Relaxed point defects in KPrTiO4 (P-421m)

Each is one defect in a periodic cell, named by the atoms that it adds and removes. Nearby atoms may have rearranged, and its site needn't be the most stable one. Unless it was free, the lattice is the bulk crystal's, which may come from another functional.

K in place of one O atom (K17O63Pr16Ti16, charge +3), loosely relaxed in r2SCAN:
112
Lattice="10.8129 0 0 0 10.8129 0 0 0 13.4403" pbc="T T T"
K 4.103 1.411 1.221
K 6.763 4.032 1.221
K 1.382 4.082 1.218
K 4.092 6.793 1.219
K 9.524 6.804 1.22
K 1.327 9.464 1.22
K 6.556 9.259 1.436
O 6.813 1.352 1.555
K 9.701 1.59 1.573
O 4.04 4.116 1.562
O 1.415 6.74 1.561
O 6.839 6.67 1.585
O 3.968 9.539 1.583
O 9.459 9.514 1.556
O 1.424 1.409 1.733
O 9.52 4.127 1.735
Ti 6.786 1.351 3.306
Ti 4.069 4.098 3.301
Ti 1.396 6.771 3.301
Ti 6.754 6.771 3.325
Ti 4.068 9.455 3.323
Ti 9.461 9.489 3.306
Ti 1.528 1.252 3.483
Ti 9.363 4.23 3.485
O 5.439 2.72 3.631
O 0.02 8.144 3.629
O 5.417 8.118 3.589
O 5.431 0.014 3.709
O 10.787 0.129 3.737
O 8.235 2.679 3.736
O 5.436 5.413 3.744
O 2.712 8.136 3.743
O 8.125 8.133 3.71
O 8.109 -0.001 3.798
O 2.662 2.773 3.778
O 0.071 5.365 3.781
O 2.754 5.456 3.806
O 8.106 5.462 3.916
O 2.757 10.806 3.911
Pr 6.729 9.429 5.35
Pr 9.428 1.321 5.431
Pr 4.196 1.428 5.359
Pr 6.676 4.012 5.362
Pr 1.428 4.127 5.425
Pr 4.124 6.83 5.353
Pr 9.537 6.904 5.361
Pr 1.313 9.377 5.362
O 1.116 1.627 5.639
O 9.741 3.812 5.637
O 6.681 1.483 5.819
O 4.207 3.952 5.83
O 1.247 6.909 5.83
O 6.643 6.933 5.797
O 4.23 9.353 5.797
O 9.599 9.386 5.819
O 3.953 1.258 7.644
O 6.929 4.177 7.644
O 9.374 6.647 7.643
O 1.468 9.634 7.644
O 9.357 1.24 7.707
O 1.511 4.216 7.682
O 3.956 6.653 7.657
O 6.905 9.613 7.673
Pr 1.392 1.339 8.117
Pr 9.448 4.091 8.117
Pr 6.82 6.767 8.138
Pr 4.062 9.52 8.139
Pr 6.816 1.33 8.182
Pr 4.037 4.135 8.173
Pr 1.434 6.74 8.172
Pr 9.437 9.515 8.181
O 0.019 2.72 9.611
O 0.024 0.022 9.747
O 2.697 2.721 9.698
O 5.418 2.737 9.671
O 8.132 2.727 9.748
O 0.019 5.399 9.7
O 5.44 5.452 9.717
O 0.034 8.12 9.671
O 2.747 8.142 9.718
O 5.437 8.14 9.652
O 2.715 0.032 9.778
O 5.422 0.031 9.762
O 8.142 5.418 9.776
O 8.14 8.125 9.761
O 8.132 0.023 9.904
O 2.728 5.431 9.884
Ti 4.029 1.392 10.134
Ti 6.775 4.112 10.135
Ti 9.501 6.732 10.132
Ti 1.408 9.479 10.135
Ti 9.507 1.398 10.168
Ti 1.359 4.062 10.168
Ti 4.096 6.8 10.177
Ti 6.761 9.465 10.179
O 4.024 1.439 11.884
O 9.576 1.466 11.925
K 6.569 1.566 11.864
O 1.307 4.01 11.912
O 6.738 4.111 11.885
O 9.545 6.728 11.883
O 4.142 6.849 11.92
K 9.672 9.273 11.861
O 1.404 9.442 11.886
O 6.71 9.415 11.936
K 4.03 4.138 12.211
K 1.43 6.733 12.21
K 6.826 6.757 12.222
K 4.048 9.534 12.221
K 1.394 1.335 12.277
K 9.443 4.1 12.278
K 8.153 0.043 13.381

K in place of one O atom (K17O63Pr16Ti16, charge +2, atomic moments summing to 0.6 μB), loosely relaxed in r2SCAN:
112
Lattice="10.8129 0 0 0 10.8129 0 0 0 13.4403" pbc="T T T"
K 4.11 1.413 1.231
K 6.762 4.034 1.232
K 1.381 4.079 1.23
K 4.101 6.801 1.241
K 9.526 6.812 1.23
K 1.329 9.461 1.232
K 6.558 9.262 1.471
O 6.811 1.349 1.563
K 9.699 1.588 1.582
O 4.045 4.124 1.567
O 1.424 6.744 1.566
O 6.843 6.672 1.598
O 3.969 9.543 1.598
O 9.457 9.512 1.564
O 1.442 1.382 1.659
O 9.496 4.145 1.658
Ti 6.788 1.358 3.319
Ti 4.073 4.096 3.312
Ti 1.394 6.773 3.31
Ti 6.774 6.754 3.346
Ti 4.052 9.476 3.346
Ti 9.468 9.49 3.32
Ti 1.477 1.309 3.413
Ti 9.421 4.18 3.412
O 5.439 2.721 3.634
O 0.02 8.141 3.632
O 5.417 8.119 3.604
O 5.43 0.019 3.723
O 10.798 0.101 3.73
O 8.21 2.69 3.727
O 8.128 8.132 3.725
O 8.116 0.006 3.811
O 2.683 2.765 3.762
O 0.064 5.385 3.763
O 2.747 5.449 3.815
O 5.439 5.411 3.757
O 2.709 8.139 3.756
O 2.738 0.014 3.905
O 8.126 5.442 3.905
Pr 4.122 6.826 5.347
Pr 6.732 9.434 5.345
Pr 4.159 1.434 5.355
Pr 9.483 1.377 5.393
Pr 6.716 4.01 5.357
Pr 1.378 4.079 5.39
Pr 9.542 6.864 5.355
Pr 1.308 9.415 5.356
O 1.179 1.563 5.74
O 9.67 3.886 5.74
O 6.677 1.487 5.813
O 4.208 3.949 5.823
O 1.243 6.908 5.823
O 6.65 6.927 5.807
O 4.225 9.357 5.807
O 9.601 9.381 5.812
O 9.358 1.242 7.693
O 3.969 1.252 7.657
O 1.51 4.215 7.669
O 6.907 4.183 7.658
O 3.958 6.656 7.658
O 9.368 6.666 7.657
O 1.476 9.615 7.657
O 6.901 9.608 7.674
Pr 1.394 1.336 8.122
Pr 9.444 4.095 8.122
Pr 6.819 6.763 8.137
Pr 4.06 9.52 8.138
Pr 6.818 1.33 8.161
Pr 4.033 4.133 8.154
Pr 1.431 6.735 8.154
Pr 9.44 9.518 8.162
O 0.018 2.72 9.624
O 0.021 0.017 9.749
O 2.701 2.724 9.701
O 5.418 2.735 9.666
O 8.126 2.724 9.749
O 0.021 5.404 9.703
O 5.433 5.451 9.72
O 0.033 8.12 9.666
O 2.746 8.135 9.719
O 5.435 8.138 9.653
O 2.72 0.027 9.79
O 5.426 0.031 9.761
O 8.136 5.423 9.788
O 8.138 8.129 9.76
O 8.131 0.022 9.894
O 2.728 5.431 9.88
Ti 4.034 1.392 10.127
Ti 6.768 4.111 10.128
Ti 9.501 6.737 10.125
Ti 1.407 9.471 10.128
Ti 9.504 1.394 10.161
Ti 1.362 4.064 10.163
Ti 4.094 6.798 10.178
Ti 6.762 9.466 10.173
O 4.032 1.44 11.881
O 9.567 1.457 11.921
K 6.577 1.559 11.855
O 1.309 4.012 11.91
O 6.729 4.106 11.883
O 9.546 6.737 11.879
O 4.141 6.848 11.924
K 9.668 9.282 11.853
O 1.4 9.433 11.883
O 6.709 9.414 11.933
K 4.027 4.136 12.213
K 1.428 6.729 12.212
K 6.828 6.753 12.227
K 4.045 9.536 12.227
K 1.396 1.333 12.26
K 9.442 4.101 12.261
K 8.144 0.034 13.394

K in place of one Pr atom (K17O64Pr15Ti16, charge -2), loosely relaxed in r2SCAN:
112
Lattice="10.8129 0 0 0 10.8129 0 0 0 13.4403" pbc="T T T"
K 6.803 9.504 1.244
K 4.023 1.329 1.264
K 9.436 1.324 1.275
K 1.367 4.068 1.261
K 6.776 4.093 1.262
K 4.021 6.723 1.256
K 9.439 6.722 1.265
K 1.39 9.473 1.26
O 1.313 1.359 1.501
O 6.72 1.394 1.521
O 4.087 4.015 1.504
O 9.473 4.013 1.501
O 1.312 6.788 1.503
O 6.724 6.825 1.5
O 4.122 9.425 1.5
O 9.504 9.418 1.522
Ti 1.34 1.375 3.264
Ti 6.744 1.375 3.282
Ti 4.025 4.043 3.266
Ti 9.486 4.041 3.264
Ti 1.34 6.727 3.266
Ti 6.743 6.759 3.26
Ti 4.058 9.444 3.26
Ti 9.486 9.445 3.283
O 8.113 0.001 3.613
O 2.742 2.647 3.608
O 2.733 5.435 3.556
O 5.407 5.417 3.638
O 8.084 5.405 3.592
O 10.756 5.445 3.609
O 2.715 8.11 3.636
O 2.704 10.785 3.592
O 5.406 0 3.706
O 10.748 2.636 3.661
O 8.086 2.708 3.703
O 8.11 8.107 3.709
O 0.008 10.785 3.701
O 5.404 2.697 3.754
O 5.407 8.109 3.786
O 10.808 8.105 3.755
Pr 3.981 1.321 5.285
Pr 9.444 1.329 5.282
Pr 6.748 4.102 5.317
Pr 3.993 6.694 5.295
Pr 9.433 6.681 5.286
Pr 1.398 9.453 5.317
Pr 6.793 9.498 5.301
K 1.354 4.06 5.385
O 1.48 1.117 5.815
O 6.87 1.241 5.803
O 4.201 4.198 5.806
O 9.223 4.184 5.816
O 6.861 6.665 5.799
O 1.496 6.907 5.807
O 3.964 9.563 5.798
O 9.351 9.576 5.803
O 4.153 1.486 7.638
O 9.604 1.492 7.632
O 9.599 6.855 7.639
O 6.639 9.342 7.644
O 6.655 3.938 7.701
O 4.163 6.863 7.655
O 1.236 9.36 7.7
O 1.236 3.939 7.925
Pr 1.319 1.411 8.118
Pr 6.718 1.402 8.12
Pr 4.097 4.023 8.113
Pr 9.523 4.024 8.12
Pr 1.319 6.797 8.113
Pr 6.715 6.791 8.118
Pr 4.093 9.421 8.118
Pr 9.517 9.423 8.119
O 8.112 0.001 9.623
O 2.712 0.001 9.652
O 5.411 0 9.719
O 10.809 0.003 9.744
O 8.114 2.697 9.742
O 2.72 5.423 9.681
O 5.409 5.409 9.737
O 8.112 5.413 9.652
O 2.708 8.111 9.734
O 8.112 8.113 9.716
O 2.726 2.688 9.789
O 5.408 2.701 9.841
O 10.799 5.428 9.791
O -0.001 8.11 9.841
O 5.412 8.114 9.828
O 10.793 2.683 9.914
Ti 1.361 4.064 10.114
Ti 6.775 4.065 10.139
Ti 1.363 9.477 10.138
Ti 6.776 9.477 10.136
Ti 4.045 1.342 10.169
Ti 9.453 1.342 10.181
Ti 4.046 6.748 10.155
Ti 9.453 6.747 10.169
O 4.027 1.287 11.926
O 9.391 1.28 11.937
O 1.404 4.105 11.897
O 6.808 4.104 11.898
O 4.02 6.722 11.913
O 9.398 6.728 11.926
O 1.405 9.509 11.896
O 6.815 9.515 11.893
K 1.322 1.398 12.192
K 6.722 1.393 12.208
K 4.076 4.024 12.188
K 9.51 4.024 12.194
K 1.322 6.778 12.187
K 6.722 6.792 12.198
K 4.092 9.423 12.198
K 9.506 9.422 12.208

K in place of one Pr atom (K17O64Pr15Ti16, charge -1, atomic moments summing to 0.9 μB), loosely relaxed in r2SCAN:
112
Lattice="10.8129 0 0 0 10.8129 0 0 0 13.4403" pbc="T T T"
K 4.024 1.322 1.259
K 9.43 1.321 1.255
K 1.372 4.07 1.275
K 6.777 4.09 1.268
K 4.023 6.726 1.256
K 9.431 6.726 1.259
K 1.389 9.474 1.267
K 6.799 9.499 1.256
O 1.31 1.36 1.491
O 6.719 1.39 1.521
O 4.09 4.015 1.5
O 9.474 4.013 1.491
O 1.311 6.79 1.498
O 6.72 6.819 1.515
O 4.118 9.422 1.512
O 9.502 9.42 1.52
Ti 1.339 1.375 3.25
Ti 6.746 1.37 3.279
Ti 4.024 4.042 3.259
Ti 9.486 4.04 3.25
Ti 1.34 6.726 3.258
Ti 6.743 6.762 3.272
Ti 4.06 9.445 3.27
Ti 9.481 9.447 3.278
O 8.115 0.003 3.626
O 2.743 2.643 3.606
O 2.739 5.441 3.556
O 8.089 5.403 3.603
O 10.754 5.445 3.606
O 2.702 10.79 3.604
O 5.406 0.002 3.714
O 10.747 2.636 3.657
O 8.089 2.707 3.704
O 5.409 5.413 3.654
O 2.711 8.11 3.654
O 8.113 8.108 3.718
O 0.005 10.789 3.702
O 5.407 2.698 3.757
O 5.405 8.107 3.793
O 10.809 8.108 3.755
Pr 3.988 1.329 5.285
Pr 9.447 1.334 5.286
Pr 6.758 4.1 5.302
Pr 3.994 6.694 5.299
Pr 9.442 6.687 5.286
Pr 1.396 9.458 5.3
Pr 6.792 9.496 5.299
K 1.359 4.061 5.359
O 1.469 1.11 5.821
O 6.867 1.245 5.811
O 4.198 4.186 5.818
O 9.219 4.173 5.823
O 6.863 6.666 5.806
O 1.484 6.901 5.818
O 3.963 9.565 5.806
O 9.358 9.572 5.811
O 4.15 1.472 7.646
O 9.599 1.488 7.648
O 9.586 6.852 7.647
O 6.673 3.947 7.699
O 4.168 6.868 7.663
O 6.643 9.349 7.655
O 1.242 9.375 7.698
O 1.178 3.885 7.856
Pr 1.323 1.338 8.111
Pr 6.712 1.389 8.123
Pr 4.138 4.014 8.113
Pr 9.452 4.029 8.11
Pr 1.309 6.835 8.115
Pr 6.716 6.801 8.121
Pr 4.099 9.42 8.122
Pr 9.499 9.417 8.123
O 8.115 0.005 9.629
O 2.71 5.411 9.649
O 0.001 0.002 9.739
O 5.41 0.003 9.729
O 8.113 2.704 9.737
O 5.41 5.408 9.742
O 8.108 5.414 9.663
O 2.706 8.111 9.74
O 8.114 8.111 9.727
O 2.712 10.81 9.663
O 0.016 2.717 9.834
O 2.707 2.704 9.754
O 5.411 2.702 9.842
O 0.001 5.408 9.759
O -0.001 8.113 9.842
O 5.411 8.113 9.838
Ti 9.453 1.342 10.129
Ti 6.771 9.472 10.142
Ti 4.046 1.345 10.159
Ti 1.384 4.085 10.17
Ti 6.77 4.069 10.155
Ti 4.047 6.749 10.15
Ti 9.456 6.748 10.159
Ti 1.367 9.472 10.154
O 4.019 1.304 11.912
O 9.427 1.315 11.884
O 1.401 4.102 11.926
O 6.806 4.105 11.909
O 4.011 6.712 11.903
O 9.415 6.721 11.912
O 1.402 9.508 11.908
O 6.817 9.518 11.895
K 1.33 1.381 12.201
K 6.733 1.393 12.208
K 4.094 4.023 12.21
K 9.493 4.029 12.201
K 1.323 6.797 12.208
K 6.727 6.797 12.207
K 4.093 9.427 12.206
K 9.504 9.433 12.208

Pr in place of one O atom (K16O63Pr17Ti16, charge +1), loosely relaxed in r2SCAN:
112
Lattice="10.8129 0 0 0 10.8129 0 0 0 13.4403" pbc="T T T"
K 1.419 4.126 1.239
K 6.805 4.081 1.247
K 4.079 6.785 1.235
K 1.38 9.509 1.248
K 4.064 1.378 1.28
K 9.484 6.767 1.279
O 4.111 4.071 1.517
O 1.365 6.816 1.517
O 6.982 1.395 1.605
O 6.799 6.72 1.585
K 6.592 9.295 1.64
O 4.018 9.505 1.585
O 9.506 9.683 1.606
O 1.107 1.459 1.663
O 9.567 3.809 1.661
Pr 9.576 1.465 1.97
Ti 4.085 4.102 3.276
Ti 1.397 6.79 3.276
Ti 6.742 1.368 3.408
Ti 6.771 6.739 3.355
Ti 9.477 9.446 3.408
Ti 4.036 9.476 3.356
Ti 1.42 1.401 3.469
Ti 9.509 4.124 3.468
O 5.42 0.018 3.719
O 10.767 0.105 3.749
O 5.423 2.729 3.717
O 8.212 2.659 3.749
O 2.695 2.772 3.707
O 0.068 5.4 3.705
O 2.746 5.451 3.698
O 0.026 8.128 3.72
O 5.413 8.117 3.737
O 8.127 8.123 3.718
O 2.701 0.027 3.786
O 8.144 0.035 3.766
O 5.43 5.407 3.754
O 8.136 5.405 3.786
O 2.704 8.134 3.753
Pr 4.095 1.396 5.342
Pr 6.745 4.064 5.336
Pr 4.065 6.769 5.32
Pr 9.506 6.797 5.342
Pr 1.36 9.45 5.336
Pr 6.759 9.462 5.342
Pr 9.492 1.383 5.433
Pr 1.424 4.13 5.365
O 1.298 1.481 5.725
O 9.59 4.001 5.725
O 6.754 1.396 5.777
O 4.069 4.062 5.81
O 1.36 6.772 5.81
O 6.797 6.79 5.793
O 4.086 9.498 5.793
O 9.503 9.456 5.777
O 6.788 4.03 7.649
O 4.08 6.784 7.645
O 1.328 9.491 7.649
O 4.094 1.41 7.654
O 9.517 1.406 7.729
O 1.36 4.062 7.682
O 9.522 6.796 7.653
O 6.776 9.477 7.668
Pr 1.351 1.402 8.14
Pr 9.514 4.053 8.14
Pr 6.775 6.798 8.128
Pr 4.097 9.479 8.128
Pr 6.76 1.396 8.152
Pr 4.07 4.086 8.152
Pr 1.383 6.772 8.152
Pr 9.507 9.463 8.152
O 2.724 0.033 9.664
O 5.427 0.04 9.729
O 2.707 2.726 9.717
O 8.129 2.725 9.75
O 0.024 5.408 9.716
O 5.438 5.447 9.699
O 8.144 5.426 9.663
O 2.745 8.139 9.698
O 5.432 8.135 9.703
O 8.15 8.128 9.727
O 0.023 0.018 9.75
O 8.135 0.025 9.759
O 0.023 2.724 9.767
O 5.415 2.745 9.754
O 2.73 5.432 9.752
O 0.043 8.117 9.754
Ti 4.036 1.38 10.128
Ti 6.788 4.124 10.118
Ti 9.491 6.737 10.127
Ti 4.087 6.789 10.148
Ti 1.421 9.49 10.119
Ti 6.771 9.473 10.117
Ti 9.491 1.379 10.169
Ti 1.38 4.082 10.176
O 4.009 1.374 11.892
K 6.566 1.621 11.868
O 1.382 4.085 11.93
O 6.798 4.159 11.878
O 9.485 6.708 11.89
O 4.093 6.795 11.9
K 9.728 9.267 11.868
O 6.718 9.417 11.877
O 1.456 9.5 11.879
O 9.502 1.389 11.954
K 1.359 1.388 12.238
K 4.077 4.108 12.191
K 9.498 4.055 12.237
K 1.405 6.781 12.19
K 6.784 6.791 12.22
K 4.09 9.485 12.221
K 8.065 10.764 13.324

Pr in place of one O atom (K16O63Pr17Ti16, charge +3), loosely relaxed in r2SCAN:
112
Lattice="10.8129 0 0 0 10.8129 0 0 0 13.4403" pbc="T T T"
K 1.365 4.076 1.149
K 4.052 1.276 1.196
K 9.387 1.288 1.21
K 6.786 4.102 1.225
K 4.05 6.759 1.166
K 9.378 6.766 1.197
K 1.398 9.485 1.226
K 6.782 9.489 1.321
O 1.32 1.279 1.355
O 4.195 4.032 1.418
O 9.397 4.034 1.362
O 1.321 6.9 1.415
O 6.685 1.402 1.576
O 9.519 9.401 1.586
O 6.675 6.811 1.654
O 4.095 9.388 1.667
Ti 1.333 1.314 3.077
Ti 4.102 4.038 3.138
Ti 9.418 4.043 3.086
Ti 1.331 6.804 3.135
Ti 6.738 1.357 3.315
Ti 9.464 9.449 3.326
O 10.755 2.645 3.434
O 2.738 2.654 3.428
O 2.728 5.436 3.416
O 10.76 5.452 3.433
Ti 6.734 6.776 3.394
Ti 4.068 9.445 3.408
O 8.119 0.015 3.604
O 0.026 0.02 3.731
O 2.656 0.021 3.68
O 8.119 2.728 3.699
O 8.118 5.37 3.652
O 5.393 0.014 3.777
O 5.379 2.726 3.836
O 5.371 5.37 3.815
O 0.023 8.083 3.845
O 2.664 8.071 3.831
O 8.119 8.101 3.769
O 5.386 8.095 3.958
Pr 1.332 4.037 4.702
Pr 6.834 4.053 5.239
Pr 1.347 9.523 5.237
Pr 3.961 1.385 5.349
Pr 9.455 1.366 5.323
Pr 9.472 6.657 5.343
Pr 6.85 9.554 5.319
Pr 3.933 6.62 5.365
O 6.948 1.289 5.781
O 6.977 6.534 5.83
O 9.385 9.647 5.779
O 3.822 9.688 5.836
O 9.762 4.091 5.903
O 1.4 1.809 5.996
O 3.565 4.097 5.985
O 1.393 6.203 6.025
O 6.786 3.876 7.601
Pr 1.412 4.083 7.556
O 4.286 6.991 7.639
O 1.166 9.479 7.599
O 9.416 1.299 7.72
O 4.331 1.359 7.684
O 9.469 7.028 7.68
O 6.738 9.438 7.67
Pr 6.784 1.289 8.15
Pr 6.774 6.883 8.141
Pr 4.184 9.473 8.141
Pr 9.396 9.483 8.145
Pr 1.27 1.032 8.208
Pr 4.439 3.973 8.178
Pr 9.163 3.974 8.189
Pr 1.269 7.128 8.181
O 2.674 2.744 9.443
O 0.049 5.366 9.44
O 2.685 5.374 9.368
O 0.052 2.744 9.536
O 8.093 5.42 9.725
O 2.721 10.783 9.734
O 5.462 5.418 9.761
O 8.113 8.125 9.838
O 2.714 8.153 9.763
O 5.426 10.811 9.837
O 8.108 10.81 9.819
O 5.457 2.704 9.915
O 8.091 2.697 9.871
O 0.008 8.149 9.916
O 5.426 8.124 9.877
O 10.808 10.779 9.885
Ti 4.072 1.342 10.136
Ti 4.066 6.762 10.092
Ti 9.453 6.768 10.137
Ti 9.445 1.334 10.192
Ti 1.38 4.077 10.217
Ti 6.781 4.077 10.32
Ti 1.377 9.472 10.329
Ti 6.769 9.469 10.306
O 3.974 6.67 11.827
O 3.968 1.368 11.871
O 9.486 1.377 11.927
O 9.481 6.664 11.872
O 1.406 4.102 11.983
O 6.793 4.133 12.044
O 6.79 9.491 12.046
O 1.435 9.485 12.052
K 1.332 1.38 12.194
K 6.737 1.388 12.248
K 4.092 4.026 12.224
K 9.495 4.028 12.198
K 1.329 6.787 12.226
K 6.737 6.799 12.267
K 4.102 9.441 12.271
K 9.497 9.442 12.252

Pr in place of one O atom (K16O63Pr17Ti16, charge +5), loosely relaxed in r2SCAN:
112
Lattice="10.8129 0 0 0 10.8129 0 0 0 13.4403" pbc="T T T"
K 1.358 4.066 1.058
K 4.059 6.764 1.147
K 4.064 1.263 1.176
K 9.372 1.264 1.202
K 6.758 4.104 1.209
K 9.371 6.77 1.173
K 1.402 9.46 1.209
O 1.32 1.245 1.326
O 9.355 4.026 1.325
K 6.784 9.488 1.32
O 4.18 4.028 1.4
O 1.321 6.883 1.399
O 6.69 1.416 1.598
O 9.526 9.395 1.598
O 6.686 6.797 1.661
O 4.095 9.392 1.661
Ti 1.333 1.27 3.038
Ti 9.378 4.037 3.038
Ti 4.107 4.035 3.114
Ti 1.33 6.812 3.113
Ti 6.736 1.35 3.329
Ti 9.459 9.44 3.329
O 2.733 2.633 3.404
O 10.735 2.628 3.395
O 2.721 5.426 3.407
O 10.739 5.439 3.403
Ti 6.739 6.777 3.394
Ti 4.074 9.443 3.394
O 8.12 0.011 3.61
O 2.647 0.016 3.697
O 8.123 5.349 3.697
O 0.034 0.017 3.76
O 5.39 0.012 3.779
O 8.125 2.736 3.759
O 5.354 5.368 3.812
O 2.664 8.059 3.811
O 8.121 8.094 3.776
O 5.359 2.725 3.853
O 0.022 8.063 3.853
O 5.388 8.092 3.947
Pr 1.306 4.013 4.543
Pr 6.779 4.063 5.232
Pr 1.358 9.484 5.231
Pr 9.424 1.313 5.334
Pr 6.841 9.544 5.327
Pr 3.971 1.35 5.356
Pr 3.948 6.65 5.369
Pr 9.46 6.674 5.356
O 6.945 1.276 5.786
O 6.97 6.534 5.831
O 9.384 9.647 5.785
O 3.825 9.67 5.831
O 1.457 2.004 6.109
O 3.505 4.142 6.056
O 10.107 4.164 6.106
O 1.44 6.205 6.056
Pr 1.493 4.194 7.285
O 6.807 3.868 7.603
O 4.297 7.004 7.643
O 1.163 9.505 7.602
O 9.434 1.325 7.726
O 4.352 1.381 7.686
O 9.49 7.055 7.686
O 6.741 9.441 7.683
Pr 6.771 6.88 8.141
Pr 4.179 9.475 8.141
Pr 1.253 1.055 8.246
Pr 6.793 1.273 8.158
Pr 4.475 3.954 8.206
Pr 9.17 3.958 8.246
Pr 1.25 7.175 8.206
Pr 9.385 9.497 8.157
O 2.651 5.351 9.263
O 2.653 2.767 9.415
O 0.067 5.354 9.417
O 0.051 2.751 9.596
O 8.094 5.414 9.736
O 2.712 10.794 9.735
O 5.457 5.404 9.765
O 8.104 8.119 9.848
O 2.701 8.156 9.765
O 5.417 10.806 9.847
O 8.101 10.803 9.837
O 5.457 2.703 9.935
O 8.083 2.687 9.904
O 5.415 8.118 9.886
O 0.001 8.157 9.936
O 10.796 10.782 9.905
Ti 4.077 1.327 10.146
Ti 4.064 6.766 10.065
Ti 9.439 6.779 10.147
Ti 9.424 1.313 10.231
Ti 1.368 4.069 10.18
Ti 6.788 4.077 10.347
Ti 1.374 9.488 10.347
Ti 6.761 9.463 10.322
O 3.942 6.643 11.79
O 3.954 1.37 11.871
O 1.419 4.119 11.89
O 9.482 6.655 11.872
O 9.474 1.362 11.957
O 6.793 4.139 12.061
O 1.438 9.495 12.061
O 6.781 9.485 12.054
K 1.323 1.37 12.183
K 4.108 4.022 12.223
K 9.48 4.023 12.182
K 1.322 6.808 12.222
K 6.725 1.382 12.284
K 6.723 6.799 12.28
K 4.098 9.427 12.281
K 9.491 9.43 12.284

Pr in place of one O atom (K16O63Pr17Ti16, charge +2, atomic moments summing to 0.9 μB), loosely relaxed in r2SCAN:
112
Lattice="10.8129 0 0 0 10.8129 0 0 0 13.4403" pbc="T T T"
K 1.422 4.13 1.235
K 6.807 4.082 1.247
K 4.084 6.79 1.233
K 1.383 9.512 1.248
K 4.058 1.381 1.277
K 9.486 6.759 1.276
O 4.113 4.074 1.525
O 1.369 6.818 1.524
O 6.974 1.4 1.618
O 6.798 6.721 1.593
K 6.599 9.304 1.629
O 4.019 9.504 1.595
O 9.51 9.675 1.618
O 1.112 1.463 1.664
O 9.57 3.811 1.663
Pr 9.566 1.455 1.962
Ti 4.084 4.102 3.278
Ti 1.398 6.788 3.277
Ti 6.741 1.371 3.416
Ti 6.768 6.74 3.358
Ti 9.479 9.444 3.417
Ti 4.037 9.472 3.359
Ti 1.424 1.401 3.464
Ti 9.511 4.127 3.464
O 5.42 0.02 3.715
O 5.422 2.729 3.716
O 2.691 2.772 3.708
O 0.069 5.395 3.707
O 2.745 5.45 3.691
O 0.026 8.127 3.716
O 5.411 8.114 3.739
O 8.128 8.123 3.714
O 2.7 0.027 3.784
O 8.142 0.034 3.771
O 10.766 0.109 3.753
O 8.217 2.659 3.753
O 5.429 5.408 3.754
O 8.136 5.403 3.783
O 2.705 8.132 3.753
Pr 4.095 1.397 5.342
Pr 6.742 4.063 5.335
Pr 4.066 6.767 5.318
Pr 9.509 6.795 5.341
Pr 1.357 9.449 5.334
Pr 6.75 9.455 5.341
Pr 9.5 1.389 5.438
Pr 1.421 4.127 5.364
O 1.306 1.48 5.727
O 9.589 4.008 5.728
O 6.744 1.396 5.774
O 4.067 4.071 5.805
O 1.371 6.772 5.804
O 6.809 6.786 5.787
O 9.502 9.444 5.773
O 4.081 9.509 5.787
O 6.78 4.031 7.649
O 4.088 6.791 7.642
O 1.329 9.483 7.648
O 4.094 1.416 7.655
O 9.525 1.415 7.732
O 1.358 4.059 7.682
O 9.528 6.798 7.654
O 6.765 9.466 7.667
Pr 1.349 1.406 8.133
Pr 6.75 1.401 8.144
Pr 4.076 4.081 8.144
Pr 9.52 4.054 8.134
Pr 1.375 6.776 8.143
Pr 6.771 6.8 8.118
Pr 4.101 9.477 8.118
Pr 9.514 9.456 8.143
O 2.723 0.034 9.66
O 5.427 0.041 9.733
O 8.134 0.024 9.741
O 2.706 2.726 9.721
O 8.127 2.726 9.749
O 0.024 5.409 9.722
O 2.731 5.434 9.744
O 5.438 5.448 9.705
O 8.143 5.426 9.66
O 2.744 8.139 9.703
O 5.432 8.134 9.711
O 8.151 8.128 9.73
O 0.025 0.017 9.751
O 0.025 2.727 9.771
O 5.416 2.744 9.762
O 0.042 8.118 9.761
Ti 4.033 1.38 10.128
Ti 6.787 4.126 10.12
Ti 9.491 6.735 10.127
Ti 4.086 6.789 10.149
Ti 1.424 9.489 10.12
Ti 6.77 9.472 10.111
Ti 9.491 1.38 10.15
Ti 1.383 4.086 10.173
O 4.003 1.369 11.885
O 9.498 1.388 11.927
K 6.566 1.616 11.884
O 1.385 4.088 11.92
O 6.801 4.163 11.874
O 9.481 6.704 11.884
O 4.089 6.792 11.895
K 9.727 9.269 11.883
O 6.72 9.417 11.864
O 1.462 9.504 11.874
K 1.355 1.388 12.249
K 4.078 4.105 12.205
K 9.5 4.053 12.248
K 1.401 6.782 12.205
K 6.782 6.787 12.236
K 4.09 9.483 12.238
K 8.056 10.758 13.336
